Relaxed crystal structures

HoNi4Cd (F-43m), relaxed in r2SCAN:
{"group": "F-43m", "cell": {"a": 6.937}, "sites": [["Ho", "4a", 0, 0, 0], ["Ni", "16e", 0.624, 0.624, 0.624], ["Cd", "4c", 0.25, 0.25, 0.25]]}

Ho3Ni3Ga (Cmcm), relaxed in r2SCAN:
{"group": "Cmcm", "cell": {"a": 4.059, "b": 9.712, "c": 13.034}, "sites": [["Ho", "8f", 0, 0.2876, 0.1037], ["Ho", "4c", 0, 0.0043, 0.25], ["Ni", "8f", 0, 0.5777, 0.0895], ["Ni", "4c", 0, 0.7062, 0.25], ["Ga", "4a", 0, 0, 0]]}

Ho4CoNi3 (Pm), relaxed in r2SCAN:
{"group": "Pm", "cell": {"a": 7.169, "b": 3.952, "c": 5.518, "beta": 90.12}, "sites": [["Ho", "1a", 0.18, 0, 0.132], ["Ho", "1a", 0.6723, 0, 0.3703], ["Ho", "1b", 0.8171, 0.5, 0.8723], ["Ho", "1b", 0.3179, 0.5, 0.6338], ["Co", "1a", 0.0289, 0, 0.6114], ["Ni", "1a", 0.5351, 0, 0.8788], ["Ni", "1b", 0.961, 0.5, 0.385], ["Ni", "1b", 0.4645, 0.5, 0.1209]]}

Ho5Ni3Be (C2/m), relaxed in r2SCAN:
{"group": "C2/m", "cell": {"a": 13.114, "b": 3.673, "c": 15.808, "beta": 100.16}, "sites": [["Ho", "4i", 0.3663, 0, 0.995], ["Ho", "4i", 0.4745, 0, 0.2085], ["Ho", "4i", 0.2016, 0, 0.1995], ["Ho", "4i", 0.3125, 0, 0.4233], ["Ho", "4i", 0.0448, 0, 0.399], ["Ni", "4i", 0.0092, 0, 0.0811], ["Ni", "4i", 0.831, 0, 0.1342], ["Be", "4i", 0.8399, 0, 0.2855], ["Ni", "4i", 0.6799, 0, 0.3375]]}

HoNiSi (Pnma), relaxed in r2SCAN:
{"group": "Pnma", "cell": {"a": 6.81, "b": 4.121, "c": 7.109}, "sites": [["Ho", "4c", -0.0099, 0.25, 0.7024], ["Ni", "4c", 0.1858, 0.25, 0.0816], ["Si", "4c", 0.3081, 0.25, 0.4109]]}

Ho5Ni3Be (C2/m), relaxed in r2SCAN:
{"group": "C2/m", "cell": {"a": 13.256, "b": 3.628, "c": 15.86, "beta": 100.04}, "sites": [["Ho", "4i", 0.3574, 0, 0.9914], ["Ho", "4i", 0.4756, 0, 0.2118], ["Ho", "4i", 0.2136, 0, 0.2079], ["Ho", "4i", 0.3125, 0, 0.421], ["Ho", "4i", 0.0439, 0, 0.3993], ["Be", "4i", 0.0024, 0, 0.0728], ["Ni", "4i", 0.8426, 0, 0.124], ["Ni", "4i", 0.8539, 0, 0.2923], ["Ni", "4i", 0.6701, 0, 0.3393]]}

Ho5Ni3Be (Imm2), relaxed in r2SCAN:
{"group": "Imm2", "cell": {"a": 3.766, "b": 4.181, "c": 23.84}, "sites": [["Ho", "2a", 0, 0, 0], ["Ho", "2a", 0, 0, 0.5844], ["Ho", "2a", 0, 0, 0.4129], ["Ho", "2b", 0, 0.5, 0.704], ["Ho", "2b", 0, 0.5, 0.2974], ["Ni", "2a", 0, 0, 0.1224], ["Ni", "2a", 0, 0, 0.8832], ["Ni", "2b", 0, 0.5, 0.8261], ["Be", "2b", 0, 0.5, 0.1691]]}
